Relaxed point defects in RuMg5Cs6Br18 (P-31m)

Each is one defect in a periodic cell, named by the atoms that it adds and removes. Nearby atoms may have rearranged, and its site needn't be the most stable one. Unless it was free, the lattice is the bulk crystal's, which may come from another functional.

One Br vacancy (Br35Cs12Mg10Ru2, charge +1), relaxed in r2SCAN+rVV10:
59
Lattice="0 0 12.7747 13.0393 0 0 6.5196 11.2923 0" pbc="T T T"
Ru 19.544 11.279 0.004
Br 12.029 1.811 1.52
Br 18.454 9.493 1.516
Br 8.589 11.226 1.519
Cs 8.764 0.145 1.581
Br 5.487 1.909 1.596
Cs 2.208 3.594 1.578
Br 8.632 3.842 1.594
Br 5.372 5.607 1.592
Br 12.165 5.723 1.598
Cs 8.59 7.549 1.575
Br 12.166 9.318 1.596
Mg 6.502 3.776 3.193
Mg 19.547 11.284 3.191
Mg 12.791 7.52 3.334
Br 14.115 5.737 4.692
Br 14.118 9.312 4.694
Br 7.574 1.926 4.777
Br 4.39 3.77 4.793
Br 7.578 5.6 4.78
Cs 4.314 0.038 4.86
Br 14.064 1.798 4.855
Cs 10.865 3.708 4.862
Cs 4.431 7.549 4.917
Br 10.832 7.526 4.894
Br 7.56 9.508 4.86
Br 17.484 11.28 4.867
Ru 0.001 0.004 6.382
Mg 6.524 3.761 6.383
Mg 13.087 7.527 6.41
Br 12.011 1.794 7.909
Br 18.524 9.51 7.907
Br 8.59 11.284 7.907
Cs 8.732 0.023 7.959
Br 5.468 1.924 7.98
Cs 2.182 3.724 7.959
Br 8.646 3.775 7.983
Br 5.462 5.594 7.981
Br 12.048 5.68 7.983
Cs 8.653 7.549 7.969
Br 15.203 7.531 7.985
Br 12.045 9.372 7.984
Mg 0.002 0.005 9.58
Mg 6.523 3.758 9.578
Mg 13.084 7.527 9.554
Cs 4.313 0.034 11.135
Cs 10.866 3.705 11.134
Cs 4.427 7.549 11.061
Br 10.83 7.529 11.07
Br 7.572 1.923 11.182
Br 4.388 3.771 11.164
Br 7.577 5.596 11.177
Br 14.065 1.785 11.269
Br 14.114 5.737 11.269
Br 14.116 9.309 11.272
Br 7.555 9.504 11.256
Br 17.482 11.29 11.25
Mg 12.791 7.522 12.631
Mg 6.5 3.776 12.769

One Br vacancy (Br35Cs12Mg10Ru2, charge -1), loosely relaxed in r2SCAN+rVV10:
59
Lattice="0 0 12.7747 13.0393 0 0 6.5196 11.2923 0" pbc="T T T"
Mg 6.442 3.77 0.006
Mg 12.961 7.52 0.006
Ru 0.014 -0.001 0.295
Cs 8.769 -0.001 1.438
Br 11.838 1.881 1.514
Br 18.359 9.408 1.514
Br 5.384 1.915 1.626
Cs 15.078 3.655 1.584
Br 8.564 3.791 1.587
Br 5.37 5.575 1.614
Br 11.887 5.715 1.614
Br 15.082 7.498 1.587
Cs 8.559 7.633 1.582
Br 11.903 9.375 1.626
Mg 6.782 11.29 2.881
Mg 6.492 3.767 3.199
Mg 13.01 7.523 3.2
Cs 10.95 3.66 4.732
Cs 4.43 7.631 4.733
Br 1.202 1.761 4.782
Br 7.611 1.938 4.78
Br 4.419 3.79 4.824
Br 7.607 5.598 4.786
Br 14.125 5.691 4.787
Br 10.938 7.501 4.824
Br 14.13 9.352 4.781
Br 7.716 9.528 4.785
Br 17.685 11.285 4.794
Cs 4.414 -0.001 4.916
Ru 0.154 0.002 6.338
Mg 6.553 3.774 6.396
Mg 13.071 7.516 6.397
Br 12.144 1.79 7.847
Br 5.628 9.498 7.843
Cs 8.809 -0.001 7.852
Br 5.491 1.931 7.991
Cs 2.19 3.737 7.977
Br 8.657 3.765 8.009
Br 5.478 5.616 7.981
Br 11.997 5.674 7.982
Br 15.176 7.523 8.009
Cs 8.709 7.555 7.976
Br 12.011 9.36 7.991
Br 8.646 11.288 8.009
Mg 6.505 3.784 9.593
Mg 13.024 7.506 9.594
Mg 19.554 11.29 9.72
Br 10.756 0 10.92
Br 7.492 1.935 11.197
Cs 10.873 3.646 11.219
Br 4.348 3.795 11.16
Br 7.54 5.61 11.195
Br 14.058 5.68 11.196
Br 10.867 7.496 11.16
Cs 17.394 7.644 11.218
Br 14.012 9.355 11.198
Cs 4.237 -0.001 11.287
Br 1.014 1.758 11.441
Br 7.534 9.531 11.441

One Mg vacancy (Br36Cs12Mg9Ru2, charge -2), loosely relaxed in r2SCAN+rVV10:
59
Lattice="0 0 12.7747 13.0393 0 0 6.5196 11.2923 0" pbc="T T T"
Br 2.054 0.028 1.52
Br 11.977 1.767 1.521
Cs 15.121 3.895 1.475
Cs 8.848 7.534 1.475
Br 5.51 9.49 1.521
Cs 15.134 11.145 1.47
Br 5.413 1.967 1.599
Br 8.623 3.708 1.599
Br 5.512 5.616 1.599
Br 11.913 5.577 1.713
Br 15.282 7.528 1.71
Br 11.908 9.471 1.71
Mg 13.035 7.526 2.957
Mg 6.517 3.763 3.193
Mg 19.555 11.29 3.188
Br 7.586 1.932 4.789
Br 4.4 3.753 4.79
Cs 10.902 3.789 4.795
Br 7.571 5.603 4.787
Br 14.099 5.682 4.806
Br 10.913 7.523 4.801
Cs 17.342 7.545 4.793
Br 14.099 9.367 4.803
Cs 10.87 11.245 4.793
Br 10.97 0.011 4.866
Br 1.042 1.783 4.864
Br 7.54 9.493 4.864
Mg 6.521 3.764 6.386
Mg 13.039 7.526 6.383
Ru 6.519 11.29 6.386
Br 2.067 0.014 7.908
Br 11.994 1.783 7.905
Br 5.495 9.495 7.907
Br 5.453 1.934 7.983
Br 8.638 3.754 7.985
Cs 15.175 3.79 7.974
Br 5.469 5.603 7.984
Br 11.978 5.686 7.965
Cs 8.731 7.545 7.973
Br 15.161 7.531 7.964
Br 11.982 9.369 7.962
Cs 15.205 11.243 7.978
Mg 6.518 3.764 9.581
Mg 6.518 11.291 9.583
Mg 13.031 7.521 9.812
Br 14.16 5.576 11.058
Br 10.783 7.529 11.059
Br 14.162 9.467 11.053
Br 10.974 0.027 11.247
Br 7.62 1.966 11.174
Br 4.409 3.707 11.172
Br 7.521 5.616 11.175
Br 1.052 1.766 11.252
Cs 10.948 3.896 11.299
Cs 17.22 7.534 11.297
Br 7.52 9.491 11.252
Cs 10.932 11.147 11.294
Mg 6.516 3.763 12.773
Ru 19.552 11.29 12.773

One Ru vacancy (Br36Cs12Mg10Ru, charge -2), loosely relaxed in r2SCAN+rVV10:
59
Lattice="0 0 12.7747 13.0393 0 0 6.5196 11.2923 0" pbc="T T T"
Mg 6.52 3.765 0
Mg 13.038 7.531 0
Cs 8.89 0.002 1.476
Cs 15.113 3.595 1.478
Cs 8.593 7.703 1.476
Br 5.505 1.916 1.598
Br 8.629 3.813 1.597
Br 5.424 5.568 1.596
Br 11.944 5.728 1.596
Br 15.148 7.484 1.597
Br 12.024 9.38 1.597
Br 2.242 0.004 1.775
Br 11.919 1.944 1.77
Br 18.438 9.355 1.771
Mg 13.038 0.003 3.073
Mg 6.519 3.766 3.187
Mg 13.039 7.53 3.187
Cs 4.275 0.002 4.797
Br 7.574 1.932 4.788
Cs 10.899 3.707 4.794
Br 4.403 3.772 4.788
Br 7.582 5.597 4.787
Br 14.1 5.698 4.786
Br 10.922 7.523 4.787
Cs 17.42 7.591 4.792
Br 14.093 9.364 4.789
Br 10.953 0 4.893
Br 1.043 1.807 4.898
Br 7.56 9.49 4.899
Ru 13.035 0.003 6.385
Mg 6.52 3.767 6.388
Mg 13.039 7.527 6.388
Br 2.082 0 7.873
Br 11.997 1.808 7.877
Br 5.479 9.485 7.872
Cs 8.76 0 7.978
Br 5.465 1.931 7.987
Cs 2.138 3.704 7.98
Br 8.636 3.771 7.987
Br 5.458 5.597 7.988
Br 11.977 5.697 7.988
Br 15.155 7.522 7.987
Cs 8.657 7.59 7.976
Br 11.983 9.363 7.987
Mg 6.519 3.765 9.588
Mg 13.038 7.528 9.588
Mg 0 0 9.7
Br 10.797 0.002 10.999
Br 14.158 1.941 11
Br 7.64 9.35 10.998
Br 7.534 1.915 11.178
Br 4.41 3.811 11.178
Br 7.615 5.567 11.178
Br 14.134 5.727 11.179
Br 10.93 7.482 11.178
Br 14.052 9.379 11.177
Cs 4.148 0.001 11.3
Cs 10.965 3.593 11.296
Cs 4.446 7.699 11.296

One interstitial Br atom (Br37Cs12Mg10Ru2, charge +1), loosely relaxed in r2SCAN+rVV10:
61
Lattice="0 0 12.7747 13.0393 0 0 6.5196 11.2923 0" pbc="T T T"
Br 2.273 0.357 0.701
Cs 8.781 7.308 1.297
Br 5.635 9.64 1.34
Br 12.176 1.865 1.444
Cs 8.681 0.023 1.532
Cs 15.293 3.907 1.548
Br 12.045 5.698 1.531
Br 11.998 9.378 1.516
Br 5.466 1.946 1.604
Br 8.667 3.71 1.551
Br 5.511 5.647 1.564
Br 15.213 7.606 1.557
Br 8.715 10.251 3.047
Mg 13.037 7.567 3.132
Mg 12.897 0.076 3.185
Mg 6.545 3.795 3.162
Cs 10.85 3.842 4.747
Br 7.577 5.672 4.731
Br 14.072 5.67 4.718
Br 10.925 7.587 4.734
Br 14.138 9.36 4.747
Br 7.668 2.019 4.788
Br 4.411 3.772 4.759
Cs 17.298 7.458 4.775
Br 17.418 11.23 4.797
Br 13.987 1.743 4.901
Cs 4.644 0.122 5.066
Br 7.329 9.3 5.312
Mg 13.029 7.513 6.319
Mg 6.538 3.866 6.351
Ru 19.442 11.263 6.379
Br 11.84 1.828 7.751
Br 1.952 0.057 7.872
Cs 8.594 0.06 7.931
Cs 15.188 3.809 7.911
Br 11.983 5.689 7.939
Br 15.146 7.54 7.913
Br 11.964 9.356 7.925
Br 18.283 9.587 7.949
Br 5.43 2.022 7.951
Br 8.62 3.821 7.968
Br 5.455 5.677 7.953
Cs 8.713 7.522 8.082
Mg 12.894 0.092 9.478
Mg 13.066 7.528 9.523
Mg 6.494 3.827 9.554
Cs 4.476 0.007 10.849
Br 13.886 1.996 10.975
Br 7.584 1.974 11.125
Cs 10.796 3.868 11.139
Br 7.532 5.645 11.147
Br 14.116 5.728 11.131
Br 10.948 7.582 11.116
Cs 17.37 7.556 11.137
Br 14.153 9.385 11.094
Br 7.477 9.584 11.05
Br 4.383 3.761 11.157
Br 10.911 0.121 11.273
Ru 13.105 0.135 12.574
Mg 13.088 7.573 12.723
Mg 6.5 3.755 12.752

One interstitial Br atom (Br37Cs12Mg10Ru2, charge -1), relaxed in r2SCAN+rVV10:
61
Lattice="0 0 12.7747 13.0393 0 0 6.5196 11.2923 0" pbc="T T T"
Mg 6.842 3.69 0
Mg 13.029 7.582 0.03
Br 5.995 1.594 1.127
Cs 15.002 3.906 1.1
Br 8.494 11.011 1.332
Br 12.076 1.702 1.447
Br 8.926 3.728 1.481
Br 5.479 9.393 1.507
Br 11.999 5.717 1.596
Br 15.183 7.536 1.601
Br 5.481 5.295 1.674
Cs 8.664 7.397 1.661
Br 11.97 9.338 1.667
Cs 15.434 11.228 1.655
Mg 0.067 0.053 3.175
Br 3.473 1.959 3.214
Mg 5.581 3.208 3.179
Mg 13.063 7.53 3.216
Br 7.345 2.106 4.69
Cs 10.723 3.811 4.718
Cs 17.459 7.762 4.715
Br 10.865 0.055 4.837
Br 14.086 5.69 4.771
Br 10.965 7.508 4.839
Br 14.135 9.364 4.83
Br 7.696 5.893 4.89
Br 7.527 9.639 4.892
Br 13.751 1.885 5.006
Br 4.39 4.409 5.216
Cs 10.928 10.998 5.319
Ru 12.873 0.033 6.433
Mg 6.621 4.096 6.354
Mg 13.093 7.479 6.406
Br 1.942 0.023 7.92
Cs 8.659 0.041 7.904
Br 5.48 2.069 7.933
Br 8.704 3.864 7.911
Br 18.41 9.452 7.894
Br 11.847 1.792 7.984
Cs 2.168 3.742 7.988
Br 12.001 5.694 8.007
Br 15.175 7.529 8.001
Cs 8.704 7.602 7.99
Br 12.012 9.349 8.086
Br 5.573 5.772 8.215
Mg 6.592 3.814 9.566
Mg 13.059 7.533 9.606
Mg 19.416 11.217 9.562
Br 7.782 1.954 10.919
Cs 4.312 0.001 11.145
Br 14.111 5.721 11.126
Br 7.474 9.376 11.14
Br 0.98 1.686 11.198
Br 4.521 3.713 11.194
Cs 10.929 3.741 11.175
Br 7.686 5.617 11.23
Br 10.934 7.536 11.203
Br 14.1 9.375 11.216
Br 17.377 11.212 11.22
Cs 4.363 7.478 11.254
Ru 6.454 11.147 12.682

One interstitial Cs atom (Br36Cs13Mg10Ru2, charge +1), relaxed in r2SCAN+rVV10:
61
Lattice="0 0 12.7747 13.0393 0 0 6.5196 11.2923 0" pbc="T T T"
Mg 6.519 3.986 0.002
Br 8.663 11.288 1.419
Br 12.109 1.802 1.557
Br 8.567 3.702 1.595
Cs 15.134 3.809 1.594
Br 11.96 5.522 1.601
Br 5.445 5.766 1.608
Cs 8.626 7.475 1.598
Br 15.091 7.568 1.592
Br 5.596 9.477 1.557
Br 5.193 2.268 1.776
Br 11.73 9.023 1.756
Cs 15.741 11.273 2.175
Mg 13.006 7.36 3.243
Mg 6.659 11.289 3.189
Mg 6.49 3.921 3.25
Br 7.543 1.975 4.776
Cs 10.867 3.724 4.837
Br 14.104 5.606 4.784
Br 7.588 5.68 4.786
Cs 17.389 7.561 4.839
Br 14.063 9.31 4.77
Cs 4.345 0.001 4.869
Br 1.067 1.784 4.872
Br 4.384 3.872 4.88
Br 10.904 7.42 4.868
Br 7.588 9.505 4.874
Br 17.529 11.29 4.915
Mg 6.519 3.827 6.389
Mg 13.04 7.463 6.382
Ru 6.52 11.291 6.385
Br 2.03 -0.001 7.854
Cs 8.695 -0.001 7.902
Br 11.972 1.784 7.897
Cs 2.172 3.727 7.934
Br 8.657 3.874 7.896
Br 15.175 7.421 7.896
Cs 8.691 7.564 7.931
Br 18.492 9.504 7.896
Br 5.499 1.977 8.002
Br 11.973 5.609 7.981
Br 5.453 5.682 7.989
Br 12.015 9.312 7.994
Mg 6.556 3.927 9.527
Mg 13.07 7.365 9.522
Mg 19.419 11.289 9.581
Cs 10.335 11.279 10.593
Br 7.85 2.272 10.999
Br 14.351 9.026 11.007
Br 13.967 1.804 11.214
Br 4.474 3.704 11.181
Cs 10.944 3.812 11.172
Br 14.118 5.524 11.164
Br 7.595 5.768 11.17
Cs 4.414 7.475 11.18
Br 10.988 7.573 11.171
Br 7.445 9.479 11.212
Br 17.416 11.288 11.351
Cs 6.519 0.015 12.769
Mg 13.038 7.309 12.771
Ru 6.52 11.287 12.772

One interstitial Mg atom (Br36Cs12Mg11Ru2, charge +2), loosely relaxed in r2SCAN+rVV10:
61
Lattice="0 0 12.7747 13.0393 0 0 6.5196 11.2923 0" pbc="T T T"
Br 2.21 0.094 1.411
Br 12.082 1.836 1.509
Br 5.329 1.887 1.51
Br 11.955 9.411 1.526
Br 5.57 9.554 1.5
Br 8.6 3.727 1.629
Br 5.418 5.571 1.563
Br 11.922 5.741 1.625
Cs 8.689 7.532 1.605
Br 15.139 7.594 1.622
Cs 15.262 11.27 1.599
Cs 14.998 4.08 2.025
Mg 6.521 3.901 3.247
Mg 12.975 7.631 3.192
Mg 12.902 0.059 3.254
Br 7.503 1.957 4.714
Br 4.379 3.785 4.778
Br 7.545 5.664 4.831
Br 14.06 5.737 4.815
Br 10.886 7.559 4.788
Cs 17.367 7.587 4.835
Br 14.081 9.401 4.79
Br 7.541 9.562 4.777
Br 10.912 0.048 4.909
Br 14.053 1.801 4.87
Cs 10.836 3.78 4.859
Cs 10.838 11.28 4.888
Mg 6.505 3.756 6.384
Mg 13.035 7.524 6.38
Ru 19.545 11.284 6.381
Br 8.677 3.699 7.938
Cs 15.187 3.744 7.874
Cs 8.692 7.494 7.906
Br 12.002 9.306 7.945
Br 5.498 9.425 7.851
Cs 15.253 11.245 7.927
Br 8.586 11.267 7.892
Br 12.052 1.75 7.984
Br 5.465 1.9 7.99
Br 11.991 5.647 7.972
Br 15.18 7.489 7.974
Br 5.446 5.52 8.055
Mg 6.638 3.696 9.522
Mg 6.501 11.145 9.508
Mg 13.094 7.419 9.57
Cs 11.03 10.944 10.74
Br 7.528 5.582 11.14
Br 10.932 7.454 11.14
Br 14.149 9.309 11.139
Br 7.528 1.903 11.207
Cs 10.867 3.755 11.159
Br 14.129 5.645 11.235
Cs 17.392 7.583 11.166
Br 11.058 0.048 11.262
Br 1.187 1.864 11.348
Br 4.299 3.677 11.257
Br 7.629 9.542 11.25
Ru 0.078 0.044 12.767
Mg 3.3 1.906 12.768
Mg 6.607 3.814 12.772
Mg 13.035 7.522 12.768

One interstitial Mg atom (Br36Cs12Mg11Ru2, charge +1, atomic moments summing to 1 μB), loosely relaxed in r2SCAN+rVV10:
61
Lattice="0 0 12.7747 13.0393 0 0 6.5196 11.2923 0" pbc="T T T"
Mg 6.64 3.842 -0.001
Mg 3.354 1.874 0.085
Br 5.47 1.919 1.519
Br 12.019 1.871 1.489
Br 11.99 9.411 1.518
Br 18.524 9.505 1.499
Cs 15.327 11.274 1.487
Br 8.643 3.796 1.63
Br 5.42 5.579 1.57
Br 11.895 5.759 1.637
Cs 8.658 7.643 1.586
Br 15.133 7.564 1.615
Br 2.413 0.192 1.696
Cs 14.928 4.036 2.017
Mg 12.973 0.064 3.101
Mg 6.545 3.903 3.236
Mg 12.984 7.633 3.193
Br 7.525 1.966 4.721
Br 4.388 3.793 4.767
Cs 10.85 3.753 4.84
Br 7.552 5.674 4.84
Br 14.073 5.743 4.818
Br 10.894 7.565 4.793
Cs 17.39 7.632 4.786
Br 14.082 9.406 4.792
Br 7.549 9.579 4.756
Cs 4.316 -0.001 4.905
Br 10.968 0.054 4.853
Br 14.042 1.815 4.872
Mg 6.507 3.76 6.383
Mg 13.04 7.529 6.379
Ru 6.518 11.29 6.373
Br 5.519 9.427 7.832
Br 8.668 3.714 7.942
Cs 15.178 3.716 7.896
Cs 8.674 7.517 7.926
Br 11.998 9.303 7.945
Cs 15.284 11.246 7.927
Br 8.548 11.261 7.943
Br 12.077 1.751 7.981
Br 5.463 1.899 7.989
Br 11.985 5.64 7.956
Br 15.173 7.479 7.976
Br 5.426 5.521 8.052
Mg 6.613 3.708 9.532
Mg 13.077 7.401 9.568
Mg 19.455 11.136 9.646
Cs 10.945 10.91 10.738
Br 17.271 11.276 11.011
Br 7.543 5.595 11.124
Br 10.917 7.397 11.137
Br 14.081 9.288 11.135
Br 7.506 1.916 11.196
Cs 10.91 3.649 11.16
Br 14.123 5.628 11.231
Cs 17.394 7.628 11.195
Br 4.323 3.674 11.298
Br 7.616 9.477 11.265
Br 1.273 1.837 11.413
Ru 0.04 0.03 12.759
Mg 13.021 7.502 12.766

One interstitial Ru atom (Br36Cs12Mg10Ru3, charge +2), relaxed in r2SCAN+rVV10:
61
Lattice="0 0 12.7747 13.0393 0 0 6.5196 11.2923 0" pbc="T T T"
Cs 15.473 11.291 1.307
Br 12.049 1.791 1.498
Br 5.533 9.496 1.493
Br 8.599 11.286 1.518
Br 8.656 3.688 1.609
Cs 15.188 3.774 1.561
Br 5.462 5.516 1.568
Br 11.984 5.769 1.566
Cs 8.668 7.514 1.563
Br 15.177 7.594 1.608
Br 5.459 1.788 1.699
Br 11.976 9.493 1.697
Mg 6.515 3.774 3.189
Mg 13.04 7.51 3.188
Mg 6.518 11.289 3.194
Ru 13.038 11.286 3.186
Br 7.582 1.788 4.672
Br 14.103 9.492 4.672
Br 4.378 3.691 4.769
Cs 10.886 3.772 4.817
Br 7.575 5.514 4.809
Br 14.092 5.768 4.808
Cs 4.367 7.513 4.818
Br 10.897 7.591 4.768
Br 14.023 1.791 4.893
Br 7.507 9.496 4.891
Br 17.478 11.291 4.87
Cs 10.602 11.29 5.074
Mg 6.395 3.781 6.422
Mg 12.915 7.509 6.419
Ru 19.52 11.288 6.398
Br 2.022 0.001 7.893
Br 11.985 1.782 7.905
Br 8.579 3.679 7.893
Br 15.099 7.612 7.893
Br 18.501 9.507 7.909
Br 5.408 1.913 7.98
Cs 15.168 3.796 8.002
Br 5.407 5.6 8.031
Br 11.924 5.691 8.031
Cs 8.649 7.495 8
Br 11.929 9.378 7.979
Cs 15.213 11.289 8.013
Mg 6.519 3.736 9.577
Mg 13.038 7.554 9.576
Mg 6.519 11.291 9.582
Cs 4.342 -0.001 11.139
Br 7.631 5.599 11.121
Br 14.148 5.692 11.122
Br 7.629 1.91 11.172
Cs 10.908 3.796 11.156
Cs 4.388 7.495 11.158
Br 14.147 9.38 11.171
Br 1.056 1.783 11.257
Br 4.455 3.677 11.258
Br 10.973 7.613 11.256
Br 7.572 9.507 11.26
Br 17.536 11.289 11.272
Mg 6.641 3.778 12.73
Mg 13.156 7.514 12.731
Ru 0.038 0.001 12.766

One interstitial Ru atom (Br36Cs12Mg10Ru3, charge +1, atomic moments summing to 0.9 μB), relaxed in r2SCAN+rVV10:
61
Lattice="0 0 12.7747 13.0393 0 0 6.5196 11.2923 0" pbc="T T T"
Ru 6.552 11.29 -0.001
Cs 15.538 11.289 1.314
Br 12.064 1.818 1.512
Br 5.545 9.469 1.512
Br 8.609 11.29 1.538
Br 8.662 3.72 1.607
Cs 15.185 3.737 1.567
Br 5.466 5.517 1.571
Br 11.985 5.768 1.57
Cs 8.666 7.55 1.569
Br 15.182 7.565 1.606
Br 5.467 1.799 1.687
Br 11.987 9.484 1.687
Mg 6.517 3.759 3.188
Mg 13.038 7.524 3.188
Mg 6.519 11.29 3.194
Ru 13.038 11.288 3.186
Br 7.568 1.799 4.686
Br 14.088 9.484 4.686
Br 4.374 3.721 4.77
Cs 10.89 3.736 4.812
Br 7.57 5.516 4.805
Br 14.089 5.767 4.806
Cs 4.371 7.55 4.813
Br 10.894 7.565 4.769
Br 14.011 1.819 4.876
Br 7.491 9.469 4.877
Br 17.468 11.29 4.851
Cs 10.538 11.29 5.067
Mg 6.403 3.768 6.412
Mg 12.922 7.521 6.411
Ru 19.524 11.29 6.39
Br 11.988 1.797 7.911
Br 8.583 3.696 7.9
Br 15.102 7.592 7.9
Br 18.507 9.492 7.912
Br 8.549 11.291 7.932
Br 5.416 1.906 7.983
Cs 15.153 3.755 7.993
Br 5.4 5.587 8.026
Br 11.919 5.702 8.025
Cs 8.634 7.535 7.992
Br 11.935 9.383 7.982
Cs 15.243 11.29 7.998
Mg 6.519 3.731 9.576
Mg 13.037 7.558 9.575
Mg 6.519 11.291 9.581
Br 7.636 5.586 11.127
Br 14.155 5.704 11.126
Br 11.009 -0.001 11.231
Br 7.621 1.906 11.168
Cs 10.923 3.754 11.163
Cs 4.403 7.535 11.164
Br 10.972 7.593 11.249
Br 14.141 9.383 11.168
Cs 10.832 11.291 11.154
Br 1.049 1.796 11.252
Br 4.453 3.696 11.25
Br 7.569 9.493 11.252
Mg 6.633 3.766 12.74
Mg 13.15 7.524 12.74

Br in place of one Cs atom (Br37Cs11Mg10Ru2, charge -2), loosely relaxed in r2SCAN+rVV10:
60
Lattice="0 0 12.7747 13.0393 0 0 6.5196 11.2923 0" pbc="T T T"
Ru 13.007 0 -0.001
Br 1.986 0.001 1.505
Br 11.966 1.769 1.541
Br 5.546 2.003 1.499
Br 12.065 9.291 1.492
Br 18.486 9.525 1.542
Br 8.696 3.852 1.588
Br 12.056 5.63 1.58
Br 5.537 5.662 1.589
Br 15.215 7.446 1.582
Cs 8.639 0.002 1.702
Cs 2.264 3.576 1.831
Cs 8.782 7.715 1.827
Mg 6.527 3.755 3.188
Mg 13.048 7.538 3.18
Mg 0.049 0.001 3.261
Br 4.137 0 4.287
Br 7.641 1.989 4.775
Cs 10.849 3.746 4.801
Br 4.436 3.884 4.785
Br 7.607 5.639 4.785
Br 14.128 5.655 4.778
Br 10.956 7.409 4.778
Cs 17.371 7.545 4.802
Br 14.16 9.304 4.768
Br 10.89 0.003 4.896
Br 13.908 1.821 4.947
Br 7.392 9.474 4.944
Mg 6.517 3.755 6.358
Mg 13.035 7.536 6.35
Ru 12.932 -0.001 6.451
Cs 8.621 0.001 7.871
Cs 2.203 3.659 7.854
Cs 8.726 7.632 7.853
Br 1.974 0.001 7.964
Br 11.922 1.806 7.98
Br 5.476 1.964 8.002
Br 8.651 3.811 7.968
Br 5.494 5.64 7.977
Br 12.01 5.654 7.972
Br 15.171 7.48 7.958
Br 11.993 9.328 7.993
Br 18.441 9.486 7.982
Mg 12.997 0.001 9.636
Mg 6.526 3.783 9.559
Mg 13.048 7.511 9.55
Br 7.626 1.961 11.143
Br 7.611 5.629 11.146
Br 14.129 5.664 11.138
Br 14.144 9.334 11.136
Cs 4.336 0.001 11.234
Br 10.893 0 11.248
Cs 10.896 3.736 11.217
Br 4.417 3.814 11.163
Br 10.936 7.478 11.155
Cs 4.378 7.557 11.217
Br 14.051 1.819 11.283
Br 7.532 9.475 11.282
Mg 6.572 3.818 12.758
Mg 13.09 7.476 12.751

Br in place of one Cs atom (Br37Cs11Mg10Ru2, charge -1, atomic moments summing to 0.8 μB), relaxed in r2SCAN+rVV10:
60
Lattice="0 0 12.7747 13.0393 0 0 6.5196 11.2923 0" pbc="T T T"
Br 1.998 0 1.49
Br 11.976 1.782 1.539
Br 5.518 1.978 1.528
Br 12.037 9.315 1.521
Br 18.496 9.512 1.538
Cs 8.654 0.001 1.641
Br 8.685 3.82 1.595
Br 12.043 5.64 1.582
Br 5.523 5.654 1.588
Br 15.205 7.474 1.589
Cs 2.246 3.662 1.709
Cs 8.765 7.632 1.709
Mg 0.026 0.001 3.198
Mg 6.525 3.76 3.19
Mg 13.045 7.533 3.184
Br 10.595 11.29 4.508
Br 7.621 1.971 4.775
Cs 10.853 3.772 4.79
Br 4.426 3.871 4.78
Br 7.605 5.639 4.788
Br 14.124 5.653 4.782
Br 10.946 7.421 4.774
Cs 17.374 7.521 4.79
Br 14.14 9.323 4.769
Br 10.946 0.001 4.879
Br 14.021 1.738 4.952
Br 7.502 9.556 4.952
Ru 12.98 0.001 6.424
Mg 6.509 3.754 6.363
Mg 13.028 7.538 6.357
Cs 8.586 0 7.891
Br 11.938 1.773 7.939
Cs 2.22 3.718 7.913
Cs 8.74 7.576 7.912
Br 18.458 9.519 7.939
Br 1.976 0 7.96
Br 5.463 1.962 8.002
Br 8.652 3.789 7.965
Br 5.496 5.648 7.981
Br 12.015 5.645 7.975
Br 15.172 7.504 7.959
Br 11.983 9.33 7.995
Mg 13.003 0.001 9.648
Mg 6.527 3.779 9.563
Mg 13.046 7.514 9.557
Br 14.137 9.343 11.146
Cs 4.347 0.001 11.219
Br 10.907 0 11.249
Br 7.618 1.951 11.152
Br 4.411 3.798 11.17
Cs 10.883 3.754 11.217
Br 7.603 5.624 11.156
Br 14.122 5.669 11.15
Cs 4.364 7.539 11.217
Br 10.93 7.497 11.163
Br 14.041 1.812 11.276
Br 7.521 9.482 11.278
Ru 13.002 0.002 12.773
Mg 6.56 3.798 12.766
Mg 13.079 7.495 12.759

Br in place of one Mg atom (Br37Cs12Mg9Ru2, charge +1, atomic moments summing to 1.7 μB), loosely relaxed in r2SCAN+rVV10:
60
Lattice="0 0 12.7747 13.0393 0 0 6.5196 11.2923 0" pbc="T T T"
Ru 13.02 0.002 0.302
Br 12.185 2.326 1.03
Br 5.659 8.974 1.034
Cs 15.106 11.291 1.493
Br 2.139 0 1.603
Br 5.466 1.942 1.578
Cs 2.293 3.794 1.64
Br 8.655 3.755 1.557
Br 5.477 5.597 1.581
Br 11.994 5.695 1.581
Cs 8.808 7.499 1.637
Br 15.172 7.536 1.557
Br 11.983 9.349 1.577
Br 11.981 0.007 2.654
Mg 6.553 3.759 3.173
Mg 13.07 7.533 3.173
Cs 4.295 0 4.749
Cs 10.875 3.757 4.698
Cs 4.355 7.536 4.699
Br 7.608 1.919 4.764
Br 4.407 3.752 4.76
Br 7.585 5.613 4.766
Br 14.103 5.68 4.766
Br 10.925 7.541 4.759
Br 14.126 9.374 4.763
Br 13.985 1.782 5.173
Br 7.464 9.511 5.171
Br 10.878 0 5.32
Mg 6.523 3.749 6.351
Mg 13.042 7.543 6.35
Ru 13.024 0 6.537
Br 8.636 3.739 7.945
Cs 2.211 3.818 7.949
Br 5.478 5.62 7.929
Br 11.997 5.673 7.929
Cs 8.73 7.475 7.949
Br 15.155 7.554 7.945
Br 2.074 0 8.016
Br 5.426 1.942 7.959
Br 11.946 9.351 7.958
Cs 8.575 0 8.058
Br 12.025 1.774 8.11
Br 5.505 9.519 8.11
Mg 6.502 3.773 9.548
Mg 13.022 7.52 9.547
Mg 0.035 0 9.745
Cs 10.762 3.891 11.006
Cs 17.283 7.402 11.009
Br 7.608 1.954 11.144
Br 7.516 5.647 11.142
Br 14.036 5.646 11.142
Br 14.127 9.337 11.145
Br 4.385 3.725 11.154
Br 10.904 7.567 11.152
Cs 4.437 -0.001 11.291
Br 11.015 0.003 11.425
Br 1.139 1.673 11.423
Br 7.655 9.618 11.424
Mg 6.527 3.778 12.748
Mg 13.044 7.513 12.747
